Relaxed crystal structures

LaPd2P2 (I4/mmm), relaxed in r2SCAN:
{"group": "I4/mmm", "cell": {"a": 4.215, "c": 9.927}, "sites": [["La", "2a", 0, 0, 0], ["Pd", "4d", 0, 0.5, 0.25], ["P", "4e", 0, 0, 0.3865]]}

LiLaPd2 (Fm-3m), relaxed in r2SCAN:
{"group": "Fm-3m", "cell": {"a": 6.895}, "sites": [["La", "4a", 0, 0, 0], ["Li", "4b", 0.5, 0.5, 0.5], ["Pd", "8c", 0.25, 0.25, 0.25]]}

LaPd2Pt (P4/mmm), relaxed in r2SCAN:
{"group": "P4/mmm", "cell": {"a": 4.214, "c": 4.194}, "sites": [["La", "1a", 0, 0, 0], ["Pt", "1c", 0.5, 0.5, 0], ["Pd", "2e", 0, 0.5, 0.5]]}

LaPd3H (Pm-3m), relaxed in r2SCAN:
{"group": "Pm-3m", "cell": {"a": 4.255}, "sites": [["La", "1a", 0, 0, 0], ["Pd", "3c", 0, 0.5, 0.5], ["H", "1b", 0.5, 0.5, 0.5]]}

LaPd5 (P6/mmm), relaxed in r2SCAN:
{"group": "P6/mmm", "cell": {"a": 5.341, "c": 4.477}, "sites": [["La", "1a", 0, 0, 0], ["Pd", "2c", "1/3", "2/3", 0], ["Pd", "3g", 0.5, 0, 0.5]]}

LaPd5 (P6/mmm), relaxed in PBEsol:
{"group": "P6/mmm", "cell": {"a": 5.304, "c": 4.417}, "sites": [["La", "1a", 0, 0, 0], ["Pd", "2c", "1/3", "2/3", 0], ["Pd", "3g", 0.5, 0, 0.5]]}

LaPd3Ga2 (P6/mmm), relaxed in r2SCAN:
{"group": "P6/mmm", "cell": {"a": 5.63, "c": 3.999}, "sites": [["La", "1a", 0, 0, 0], ["Ga", "2c", "1/3", "2/3", 0], ["Pd", "3g", 0.5, 0, 0.5]]}

Li2LaPd2 (I4/mmm), relaxed in r2SCAN:
{"group": "I4/mmm", "cell": {"a": 3.918, "c": 12.773}, "sites": [["La", "2a", 0, 0, 0], ["Li", "4d", 0, 0.5, 0.25], ["Pd", "4e", 0, 0, 0.3927]]}

LaPd3 (I4/mmm), relaxed in r2SCAN:
{"group": "I4/mmm", "cell": {"a": 4.236, "c": 8.408}, "sites": [["La", "2a", 0, 0, 0], ["Pd", "2b", 0, 0, 0.5], ["Pd", "4d", 0, 0.5, 0.25]]}

LaPdBi (P63mc), relaxed in r2SCAN:
{"group": "P6_3mc", "cell": {"a": 4.756, "c": 8.103}, "sites": [["La", "2a", 0, 0, 0], ["Pd", "2b", "1/3", "2/3", 0.3144], ["Bi", "2b", "1/3", "2/3", 0.7324]]}

LaPd2Al3 (P6/mmm), relaxed in r2SCAN:
{"group": "P6/mmm", "cell": {"a": 5.499, "c": 4.258}, "sites": [["La", "1a", 0, 0, 0], ["Pd", "2c", "1/3", "2/3", 0], ["Al", "3g", 0.5, 0, 0.5]]}
